Relaxed structures: amorphous Al0.7Sr0.3O1.35 on GaN

The learned potential PET-MAD made the insulator by melting and quenching. DFT then relaxed each cell, the stacks only partly.

A periodic stack with two interfaces, and hydrogen caps where the channel is cut (Al36Ga120H18N120O79Sr16), relaxed in r2SCAN:
389
Lattice="9.5674 5.5237 0 -9.5674 5.5237 0 0 0 49.1731" pbc="T T T"
Ga -0.04 0.029 0.036
Ga 4.78 2.776 0.014
Ga -1.535 8.083 0.024
Ga 1.607 8.347 0.032
Ga -4.663 2.954 0.071
Ga -6.42 5.589 0.095
N -1.599 10.032 0.539
N -3.139 1.839 0.594
N -0.008 1.853 0.63
N -1.579 4.637 0.606
N 1.513 4.615 0.623
N 4.736 4.655 0.572
N -3.201 7.286 0.569
N 3.263 7.472 0.566
N 3.159 1.901 0.675
N -8.01 4.663 0.659
N -4.892 4.714 0.815
N 0.109 7.416 0.791
Ga -3.173 1.839 2.562
Ga -0.001 1.85 2.581
Ga 3.182 1.849 2.606
Ga -7.977 4.61 2.608
Ga -1.59 4.605 2.565
Ga 1.576 4.601 2.578
Ga 4.776 4.615 2.559
Ga -3.194 7.345 2.562
Ga 3.2 7.385 2.565
Ga -1.594 10.11 2.558
Ga -4.795 4.62 2.683
Ga 0.016 7.367 2.668
N 0 0 3.237
N -4.784 2.762 3.237
N -1.595 2.762 3.237
N 1.595 2.762 3.237
N 4.784 2.762 3.237
N -6.378 5.524 3.237
N -3.189 5.524 3.237
N 0 5.524 3.237
N 3.189 5.524 3.237
N 6.378 5.524 3.237
N -1.595 8.286 3.237
N 1.595 8.286 3.237
Ga 0 0 5.194
Ga -4.784 2.762 5.194
Ga -1.595 2.762 5.194
Ga 1.595 2.762 5.194
Ga 4.784 2.762 5.194
Ga -6.378 5.524 5.194
Ga -3.189 5.524 5.194
Ga 0 5.524 5.194
Ga 3.189 5.524 5.194
Ga 6.378 5.524 5.194
Ga -1.595 8.286 5.194
Ga 1.595 8.286 5.194
N -3.189 1.841 5.835
N 0 1.841 5.835
N 3.189 1.841 5.835
N -7.973 4.603 5.835
N -4.784 4.603 5.835
N -1.595 4.603 5.835
N 1.595 4.603 5.835
N 4.784 4.603 5.835
N 7.973 4.603 5.835
N -3.189 7.365 5.835
N 0 7.365 5.835
N 3.189 7.365 5.835
Ga -3.189 1.841 7.792
Ga 0 1.841 7.792
Ga 3.189 1.841 7.792
Ga -7.973 4.603 7.792
Ga -4.784 4.603 7.792
Ga -1.595 4.603 7.792
Ga 1.595 4.603 7.792
Ga 4.784 4.603 7.792
Ga 7.973 4.603 7.792
Ga -3.189 7.365 7.792
Ga 0 7.365 7.792
Ga 3.189 7.365 7.792
N 0 0 8.432
N -4.784 2.762 8.432
N -1.595 2.762 8.432
N 1.595 2.762 8.432
N 4.784 2.762 8.432
N -6.378 5.524 8.432
N -3.189 5.524 8.432
N 0 5.524 8.432
N 3.189 5.524 8.432
N 6.378 5.524 8.432
N -1.595 8.286 8.432
N 1.595 8.286 8.432
Ga 0 0 10.389
Ga -4.784 2.762 10.389
Ga -1.595 2.762 10.389
Ga 1.595 2.762 10.389
Ga 4.784 2.762 10.389
Ga -6.378 5.524 10.389
Ga -3.189 5.524 10.389
Ga 0 5.524 10.389
Ga 3.189 5.524 10.389
Ga 6.378 5.524 10.389
Ga -1.595 8.286 10.389
Ga 1.595 8.286 10.389
N -3.189 1.841 11.029
N 0 1.841 11.029
N 3.189 1.841 11.029
N -7.973 4.603 11.029
N -4.784 4.603 11.029
N -1.595 4.603 11.029
N 1.595 4.603 11.029
N 4.784 4.603 11.029
N 7.973 4.603 11.029
N -3.189 7.365 11.029
N 0 7.365 11.029
N 3.189 7.365 11.029
H -3.189 1.841 12.049
H 0 1.841 12.049
H 3.189 1.841 12.049
H -7.973 4.603 12.049
H -1.595 4.603 12.049
H 4.784 4.603 12.049
H -3.189 7.365 12.049
H 0 7.365 12.049
H 3.189 7.365 12.049
H -3.189 1.841 16.009
H 0 1.841 16.009
H 3.189 1.841 16.009
H -7.973 4.603 16.009
H -1.595 4.603 16.009
H 4.784 4.603 16.009
H -3.189 7.365 16.009
H 0 7.365 16.009
H 3.189 7.365 16.009
N -3.189 1.841 17.029
N 0 1.841 17.029
N 3.189 1.841 17.029
N -7.973 4.603 17.029
N -4.784 4.603 17.029
N -1.595 4.603 17.029
N 1.595 4.603 17.029
N 4.784 4.603 17.029
N 7.973 4.603 17.029
N -3.189 7.365 17.029
N 0 7.365 17.029
N 3.189 7.365 17.029
Ga 0 0 17.669
Ga -4.784 2.762 17.669
Ga -1.595 2.762 17.669
Ga 1.595 2.762 17.669
Ga 4.784 2.762 17.669
Ga -6.378 5.524 17.669
Ga -3.189 5.524 17.669
Ga 0 5.524 17.669
Ga 3.189 5.524 17.669
Ga 6.378 5.524 17.669
Ga -1.595 8.286 17.669
Ga 1.595 8.286 17.669
N 0 0 19.626
N -4.784 2.762 19.626
N -1.595 2.762 19.626
N 1.595 2.762 19.626
N 4.784 2.762 19.626
N -6.378 5.524 19.626
N -3.189 5.524 19.626
N 0 5.524 19.626
N 3.189 5.524 19.626
N 6.378 5.524 19.626
N -1.595 8.286 19.626
N 1.595 8.286 19.626
Ga -3.189 1.841 20.266
Ga 0 1.841 20.266
Ga 3.189 1.841 20.266
Ga -7.973 4.603 20.266
Ga -4.784 4.603 20.266
Ga -1.595 4.603 20.266
Ga 1.595 4.603 20.266
Ga 4.784 4.603 20.266
Ga 7.973 4.603 20.266
Ga -3.189 7.365 20.266
Ga 0 7.365 20.266
Ga 3.189 7.365 20.266
N -3.189 1.841 22.223
N 0 1.841 22.223
N 3.189 1.841 22.223
N -7.973 4.603 22.223
N -4.784 4.603 22.223
N -1.595 4.603 22.223
N 1.595 4.603 22.223
N 4.784 4.603 22.223
N 7.973 4.603 22.223
N -3.189 7.365 22.223
N 0 7.365 22.223
N 3.189 7.365 22.223
Ga 0 0 22.863
Ga -4.784 2.762 22.863
Ga -1.595 2.762 22.863
Ga 1.595 2.762 22.863
Ga 4.784 2.762 22.863
Ga -6.378 5.524 22.863
Ga -3.189 5.524 22.863
Ga 0 5.524 22.863
Ga 3.189 5.524 22.863
Ga 6.378 5.524 22.863
Ga -1.595 8.286 22.863
Ga 1.595 8.286 22.863
N 0 0 24.82
N -4.784 2.762 24.82
N -1.595 2.762 24.82
N 1.595 2.762 24.82
N 4.784 2.762 24.82
N -6.378 5.524 24.82
N -3.189 5.524 24.82
N 0 5.524 24.82
N 3.189 5.524 24.82
N 6.378 5.524 24.82
N -1.595 8.286 24.82
N 1.595 8.286 24.82
Ga -4.792 4.591 25.447
Ga -1.577 4.606 25.429
Ga -3.189 7.371 25.437
Ga 6.368 7.361 25.448
Ga 0.018 1.834 25.473
Ga 1.6 4.599 25.51
Ga 4.781 4.61 25.502
Ga 7.98 4.611 25.484
Ga -6.383 7.358 25.464
Ga -0.001 7.356 25.459
Ga 3.182 7.356 25.479
Ga 1.587 10.128 25.489
N 0.04 1.831 27.42
N -4.774 4.545 27.39
N -1.545 4.595 27.365
N -6.375 7.316 27.398
N -3.193 7.347 27.377
N -0.017 7.323 27.392
N 3.156 7.326 27.414
N 6.365 7.344 27.378
N -1.569 10.131 27.428
N 1.582 10.116 27.45
N 1.617 4.572 27.485
N 4.786 4.586 27.502
Ga -1.588 2.74 27.886
Ga -3.173 5.474 27.874
Ga -4.798 8.241 27.995
Ga 4.767 8.225 28.047
Ga -1.574 8.289 28.009
Ga 1.538 8.269 28.042
Ga 1.628 2.723 28.131
Ga -6.359 5.454 28.065
Ga 0.04 5.518 28.114
Ga 6.402 5.514 28.109
Ga -9.546 5.525 28.168
Ga 3.186 5.507 28.185
O -1.633 2.82 29.762
O -2.943 5.475 29.753
O -1.752 8.123 29.813
O -6.201 5.487 29.886
O 6.584 5.792 29.898
O -4.728 7.849 29.881
O 1.426 8.09 29.862
O 4.479 8.128 29.867
O -0.111 0.301 29.979
O 2.024 2.616 29.953
O -0.084 5.328 29.99
O 3.111 5.719 30.047
Al -3.135 7.225 30.314
Al -1.541 4.467 30.424
Al 2.938 7.453 30.409
Al -1.572 1.135 30.451
Al -6.255 7.092 30.523
Sr -4.506 4.317 31.418
Sr -0.336 7.345 31.645
Sr 1.93 4.182 31.768
Sr 5.306 6.18 31.954
O -2.874 6.982 31.952
O -1.822 4.365 32.09
O 2.934 7.689 32.133
O -1.614 1.276 32.179
O -6.427 6.915 32.268
Sr 0.692 0.623 32.526
O -3.594 2.682 32.999
Al -1.645 2.894 33.101
O 0.23 2.937 33.245
O 3.981 4.762 33.371
Al -3.07 6.559 33.601
Al 2.534 8.428 33.638
O -7.089 4.676 33.754
O -4.28 5.167 33.822
Al -5.712 6.316 33.793
O -4.455 7.615 34.005
O -1.487 6.668 34.196
O 1.108 7.622 34.277
Al -3.978 3.47 34.508
Al 4.842 3.748 34.513
O 3.901 8.099 34.723
O -2.171 3.179 35.001
O 0.425 0.391 35.177
Sr 2.763 5.835 35.345
Al -0.282 7.12 35.327
O 6.322 4.161 35.378
Al -7.626 5.162 35.441
O -6.477 6.531 35.401
Sr 0.997 2.731 35.497
O 3.566 3.616 35.782
O 0.447 5.755 36.281
O -4.248 3.753 36.391
O -1.007 8.25 36.467
Al 3.746 8.537 36.466
Al -5.666 7.622 36.624
Al -2.785 8.465 36.626
Sr 8.262 5.367 36.68
O 2.317 9.517 36.669
Al -2.529 3.394 36.765
O -3.98 7.217 36.836
O 3.497 7.054 37.29
O -0.145 3.131 37.539
O -2.105 4.884 37.602
Al -0.372 4.888 37.588
O -2.483 1.938 37.785
O 2.991 2.022 38.044
O 6.686 3.965 38.085
Sr 1.411 7.784 38.502
Sr 5.178 5.905 38.596
Al -0.954 2.125 38.795
Sr -4.08 5.757 38.863
O -0.561 0.434 39.054
O 0.202 5.533 39.12
Al -2.896 8.722 39.684
Al 3.298 2.214 39.752
O 2.682 5.967 39.93
O -1.629 7.526 39.863
O -4.508 8.11 39.911
O 3.142 8.65 40.194
Al -1.094 5.982 40.343
O -6.283 6.052 40.294
O -0.909 2.789 40.358
Al 1.443 4.793 40.379
O 2.177 3.259 40.589
O 7.135 4.595 40.699
Al 8.849 5.349 40.695
Al -7.039 4.634 40.915
O -2.459 5.001 40.931
O 5.312 6.852 40.981
Al 3.515 7.088 40.958
O 0.746 10.004 41.102
O 0.059 5.166 41.538
Al -1.234 3.857 41.637
Al 6.418 5.738 41.87
O 8.198 6.171 42.246
Sr -4.262 3.789 42.461
O -6.483 4.572 42.569
O 2.966 6.889 42.585
O -1.814 3.178 43.136
O 5.455 5.225 43.212
Sr -7.288 6.684 43.373
Sr 1.373 8.617 43.365
Al -1.13 1.66 43.729
Al 4.208 6.392 43.724
O 4.885 7.884 44.274
O 0.329 2.107 44.664
O -8.123 4.85 44.942
O 7.706 6.267 45.029
O -5.886 7.491 45.008
O 3.474 5.48 45.055
Sr 5.299 3.743 45.246
O 0.804 6.954 45.327
Al 2.132 6.033 45.908
O -1.361 8.994 46.026
Sr -3.326 2.408 46.107
Al 8.02 5.17 46.32
Al 0.192 2.057 46.407
Al -0.168 7.81 46.513
Al -8.033 4.787 46.609
Al -6.277 7.301 46.654
O 0.016 0.25 47.182
O 1.711 2.524 47.244
O -1.118 2.809 47.259
O 6.558 5.513 47.27
O -6.646 5.642 47.369
O -4.949 8.144 47.403
O 1.145 8.757 47.405
O 2.217 5.927 47.583
O -0.962 6.806 47.744
O -3.737 3.952 47.874
Ga -1.565 2.822 49.051
Ga -3.271 5.356 49.129
Ga 6.371 5.508 49.094
Ga -0.044 5.673 49.146
Ga 1.578 2.786 49.152
Ga 3.091 5.591 49.153

A periodic stack with two interfaces, and hydrogen caps where the channel is cut (Al36Ga120H18N120O79Sr16), relaxed in r2SCAN:
389
Lattice="9.5674 5.5237 0 -9.5674 5.5237 0 0 0 48.2006" pbc="T T T"
Ga -4.75 2.772 -0.002
Ga -6.36 5.51 0.007
Ga -0.054 5.534 -0.001
Ga -3.171 5.527 0.071
Ga 1.58 8.316 0.067
Ga -4.773 8.278 0.321
N -3.158 1.833 0.596
N 0.027 1.835 0.639
N 3.185 1.838 0.649
N -7.971 4.63 0.645
N -1.595 4.568 0.619
N 1.542 4.585 0.622
N 4.722 4.612 0.618
N 7.964 4.598 0.569
N 3.202 7.341 0.606
N -4.768 4.606 0.689
N -3.2 7.355 0.725
N -0.02 7.368 0.675
Ga -3.175 1.845 2.546
Ga 7.976 4.606 2.54
Ga -0.004 1.839 2.566
Ga 3.171 1.832 2.623
Ga -7.98 4.612 2.585
Ga -4.782 4.601 2.607
Ga -1.589 4.586 2.571
Ga 1.583 4.6 2.584
Ga 4.779 4.628 2.609
Ga -0.005 7.365 2.599
Ga 3.195 7.364 2.576
Ga -3.175 7.356 2.657
N 0 0 3.237
N -4.784 2.762 3.237
N -1.595 2.762 3.237
N 1.595 2.762 3.237
N 4.784 2.762 3.237
N -6.378 5.524 3.237
N -3.189 5.524 3.237
N 0 5.524 3.237
N 3.189 5.524 3.237
N 6.378 5.524 3.237
N -1.595 8.286 3.237
N 1.595 8.286 3.237
Ga 0 0 5.194
Ga -4.784 2.762 5.194
Ga -1.595 2.762 5.194
Ga 1.595 2.762 5.194
Ga 4.784 2.762 5.194
Ga -6.378 5.524 5.194
Ga -3.189 5.524 5.194
Ga 0 5.524 5.194
Ga 3.189 5.524 5.194
Ga 6.378 5.524 5.194
Ga -1.595 8.286 5.194
Ga 1.595 8.286 5.194
N -3.189 1.841 5.835
N 0 1.841 5.835
N 3.189 1.841 5.835
N -7.973 4.603 5.835
N -4.784 4.603 5.835
N -1.595 4.603 5.835
N 1.595 4.603 5.835
N 4.784 4.603 5.835
N 7.973 4.603 5.835
N -3.189 7.365 5.835
N 0 7.365 5.835
N 3.189 7.365 5.835
Ga -3.189 1.841 7.792
Ga 0 1.841 7.792
Ga 3.189 1.841 7.792
Ga -7.973 4.603 7.792
Ga -4.784 4.603 7.792
Ga -1.595 4.603 7.792
Ga 1.595 4.603 7.792
Ga 4.784 4.603 7.792
Ga 7.973 4.603 7.792
Ga -3.189 7.365 7.792
Ga 0 7.365 7.792
Ga 3.189 7.365 7.792
N 0 0 8.432
N -4.784 2.762 8.432
N -1.595 2.762 8.432
N 1.595 2.762 8.432
N 4.784 2.762 8.432
N -6.378 5.524 8.432
N -3.189 5.524 8.432
N 0 5.524 8.432
N 3.189 5.524 8.432
N 6.378 5.524 8.432
N -1.595 8.286 8.432
N 1.595 8.286 8.432
Ga 0 0 10.389
Ga -4.784 2.762 10.389
Ga -1.595 2.762 10.389
Ga 1.595 2.762 10.389
Ga 4.784 2.762 10.389
Ga -6.378 5.524 10.389
Ga -3.189 5.524 10.389
Ga 0 5.524 10.389
Ga 3.189 5.524 10.389
Ga 6.378 5.524 10.389
Ga -1.595 8.286 10.389
Ga 1.595 8.286 10.389
N -3.189 1.841 11.029
N 0 1.841 11.029
N 3.189 1.841 11.029
N -7.973 4.603 11.029
N -4.784 4.603 11.029
N -1.595 4.603 11.029
N 1.595 4.603 11.029
N 4.784 4.603 11.029
N 7.973 4.603 11.029
N -3.189 7.365 11.029
N 0 7.365 11.029
N 3.189 7.365 11.029
H -3.189 1.841 12.049
H 0 1.841 12.049
H 3.189 1.841 12.049
H -7.973 4.603 12.049
H -1.595 4.603 12.049
H 4.784 4.603 12.049
H -3.189 7.365 12.049
H 0 7.365 12.049
H 3.189 7.365 12.049
H -3.189 1.841 16.009
H 0 1.841 16.009
H 3.189 1.841 16.009
H -7.973 4.603 16.009
H -1.595 4.603 16.009
H 4.784 4.603 16.009
H -3.189 7.365 16.009
H 0 7.365 16.009
H 3.189 7.365 16.009
N -3.189 1.841 17.029
N 0 1.841 17.029
N 3.189 1.841 17.029
N -7.973 4.603 17.029
N -4.784 4.603 17.029
N -1.595 4.603 17.029
N 1.595 4.603 17.029
N 4.784 4.603 17.029
N 7.973 4.603 17.029
N -3.189 7.365 17.029
N 0 7.365 17.029
N 3.189 7.365 17.029
Ga 0 0 17.669
Ga -4.784 2.762 17.669
Ga -1.595 2.762 17.669
Ga 1.595 2.762 17.669
Ga 4.784 2.762 17.669
Ga -6.378 5.524 17.669
Ga -3.189 5.524 17.669
Ga 0 5.524 17.669
Ga 3.189 5.524 17.669
Ga 6.378 5.524 17.669
Ga -1.595 8.286 17.669
Ga 1.595 8.286 17.669
N 0 0 19.626
N -4.784 2.762 19.626
N -1.595 2.762 19.626
N 1.595 2.762 19.626
N 4.784 2.762 19.626
N -6.378 5.524 19.626
N -3.189 5.524 19.626
N 0 5.524 19.626
N 3.189 5.524 19.626
N 6.378 5.524 19.626
N -1.595 8.286 19.626
N 1.595 8.286 19.626
Ga -3.189 1.841 20.266
Ga 0 1.841 20.266
Ga 3.189 1.841 20.266
Ga -7.973 4.603 20.266
Ga -4.784 4.603 20.266
Ga -1.595 4.603 20.266
Ga 1.595 4.603 20.266
Ga 4.784 4.603 20.266
Ga 7.973 4.603 20.266
Ga -3.189 7.365 20.266
Ga 0 7.365 20.266
Ga 3.189 7.365 20.266
N -3.189 1.841 22.223
N 0 1.841 22.223
N 3.189 1.841 22.223
N -7.973 4.603 22.223
N -4.784 4.603 22.223
N -1.595 4.603 22.223
N 1.595 4.603 22.223
N 4.784 4.603 22.223
N 7.973 4.603 22.223
N -3.189 7.365 22.223
N 0 7.365 22.223
N 3.189 7.365 22.223
Ga 0 0 22.863
Ga -4.784 2.762 22.863
Ga -1.595 2.762 22.863
Ga 1.595 2.762 22.863
Ga 4.784 2.762 22.863
Ga -6.378 5.524 22.863
Ga -3.189 5.524 22.863
Ga 0 5.524 22.863
Ga 3.189 5.524 22.863
Ga 6.378 5.524 22.863
Ga -1.595 8.286 22.863
Ga 1.595 8.286 22.863
N 0 0 24.82
N -4.784 2.762 24.82
N -1.595 2.762 24.82
N 1.595 2.762 24.82
N 4.784 2.762 24.82
N -6.378 5.524 24.82
N -3.189 5.524 24.82
N 0 5.524 24.82
N 3.189 5.524 24.82
N 6.378 5.524 24.82
N -1.595 8.286 24.82
N 1.595 8.286 24.82
Ga 4.778 4.608 25.421
Ga -6.379 7.362 25.447
Ga 0.002 1.845 25.455
Ga -3.189 1.858 25.476
Ga -7.969 4.613 25.457
Ga -4.774 4.603 25.499
Ga -1.605 4.617 25.522
Ga 1.584 4.609 25.489
Ga -3.188 7.342 25.473
Ga 0.008 7.363 25.477
Ga 3.189 7.367 25.458
Ga -1.585 10.128 25.453
N 4.785 4.627 27.344
N 0.03 1.87 27.39
N 3.212 1.853 27.397
N 7.995 4.62 27.406
N -7.957 4.654 27.381
N -3.197 7.312 27.426
N 0.023 7.39 27.424
N 3.185 7.357 27.395
N -3.188 1.882 27.461
N -4.78 4.577 27.459
N -1.635 4.641 27.48
N 1.568 4.612 27.47
Ga 4.813 2.79 27.922
Ga 6.392 5.544 27.929
Ga 0.029 0.031 28.047
Ga 1.632 2.763 28.003
Ga 3.178 5.521 28.036
Ga -1.593 8.261 27.991
Ga 1.616 8.332 28.028
Ga -1.555 2.8 28.08
Ga -6.362 5.513 28.077
Ga 4.741 8.283 28.081
Ga -0.047 5.566 28.184
Ga -3.238 5.494 28.29
O 4.814 2.949 29.829
O 6.148 5.424 29.806
O -1.844 8.371 29.8
O 1.811 8.722 29.781
O 0.113 0.233 29.88
O -1.226 2.683 29.868
O 3.315 5.525 29.882
O -6.012 5.8 29.855
O 1.845 2.542 29.985
O -0.127 5.697 29.971
O 4.546 8.01 30.006
O -3.391 5.34 30.148
Al 6.339 3.729 30.414
Al 0.186 1.848 30.541
Al 4.746 6.279 30.483
Al -6.056 7.419 30.481
Al 2.999 8.425 30.999
Sr -0.019 9.357 31.226
Sr 1.481 4.768 31.303
Al -4.694 5.361 31.458
Sr -1.655 6.304 31.681
Sr -2.533 2.651 31.887
O -5.34 6.995 32.026
O -2.606 9.446 31.983
O -6.089 4.277 32.058
O 5.015 6.597 32.149
O 2.038 7.453 32.091
O 0.011 2.228 32.207
O -3.468 4.879 32.779
O 0.314 5.558 33.199
O 0.855 10.104 33.391
Al 6.89 4.503 33.609
Al -6.961 4.67 33.58
Al 1.456 6.801 33.615
Al 4.609 6.139 33.761
O 5.178 4.534 34.037
O 7.531 6.111 34.083
Sr 0.345 1.405 34.42
O 3.027 6.437 34.447
Sr -4.81 7.721 34.363
O -1.769 8.797 34.395
O -6.812 6.159 34.662
Al -0.117 9.255 34.711
O 0.711 7.768 34.823
O -6.13 3.792 34.919
O 5.338 7.325 34.925
Sr -3.402 4.132 35.206
Al 6.874 6.637 35.642
Al 3.649 7.682 35.719
O 0.017 10.474 35.936
Al -6.214 5.205 36.073
O -4.596 5.893 36.32
O -1.728 2.452 36.363
Sr 0.312 6.282 36.684
O 4.82 2.998 36.806
O 6.277 5.673 36.91
O 2.366 7.401 36.916
O -4.98 3.069 37.17
O -7.207 4.742 37.493
Al -3.963 7.08 37.489
O -2.121 7.119 37.545
Al 5.23 4.488 37.61
Al 0.551 10.664 37.563
O 0.446 4.132 37.684
Al -0.549 2.723 37.772
O 0.469 1.311 37.945
Al 2.989 8.626 37.967
O 4.015 5.346 38.54
Al -1.714 8.475 38.612
O -0.267 9.439 38.58
Sr 6.04 7.195 38.812
O 6.354 3.893 38.87
O -4.413 6.893 39.167
Sr 2.281 3.235 39.317
O -1.446 2.918 39.359
O 2.929 8.028 39.566
Al 3.372 6.309 39.869
Al -3.778 8.221 40.124
Sr -2.054 5.372 40.295
O -1.994 7.838 40.319
O 2.237 5.345 40.68
Al -1.07 2.138 40.952
O 4.627 6.781 40.983
O 0.312 1.053 41.087
O 7.274 6.412 41.075
Sr -0.646 9.932 41.055
O 4.652 3.383 41.195
Sr 3.372 8.958 41.75
O 1.643 3.045 41.787
O -3.912 5.131 41.85
O -1.489 3.49 42.115
Al 5.896 6.474 42.123
Al 1.924 4.672 42.241
Al 1.43 1.425 42.4
O 0.98 8.789 42.366
O 0.359 5.615 42.473
O -6.67 5.934 42.512
Al 4.712 3.665 42.918
Al -4.973 6.129 42.968
O -3.844 2.389 43.149
Al 0.574 7.295 43.147
Al -3.261 4.058 43.169
O 5.814 5.053 43.203
Al -0.602 4.41 43.368
O -4.468 7.651 43.614
O 3.133 4.333 43.653
O 0.598 1.119 43.935
O -4.771 4.728 44.125
O -2.042 5.044 44.12
O 2.016 6.947 44.126
O -0.731 7.44 44.284
O 0.588 3.753 44.417
Sr -7.728 4.647 44.835
Sr 4.57 6.621 44.973
Sr -1.892 9.853 45.016
Al 2.129 4.026 45.182
Al 0.223 1.918 45.496
Al -1.706 6.42 45.475
Al 1.295 6.745 45.717
Al -4.603 4.716 45.869
O 0.114 0.181 46.286
O -1.181 2.62 46.276
O 1.79 2.662 46.304
O 2.574 5.443 46.266
O 6.05 5.38 46.332
O -0.14 5.858 46.343
O -4.67 3.04 46.389
O -6.082 5.488 46.412
O -3.145 5.568 46.411
O -2.002 7.966 46.428
O 1.537 8.28 46.455
Ga -1.557 2.727 48.035
Ga 0.006 0.018 48.118
Ga 6.353 5.528 48.089
Ga 1.595 2.743 48.181
Ga 3.103 5.503 48.178
Ga -1.622 8.257 48.173
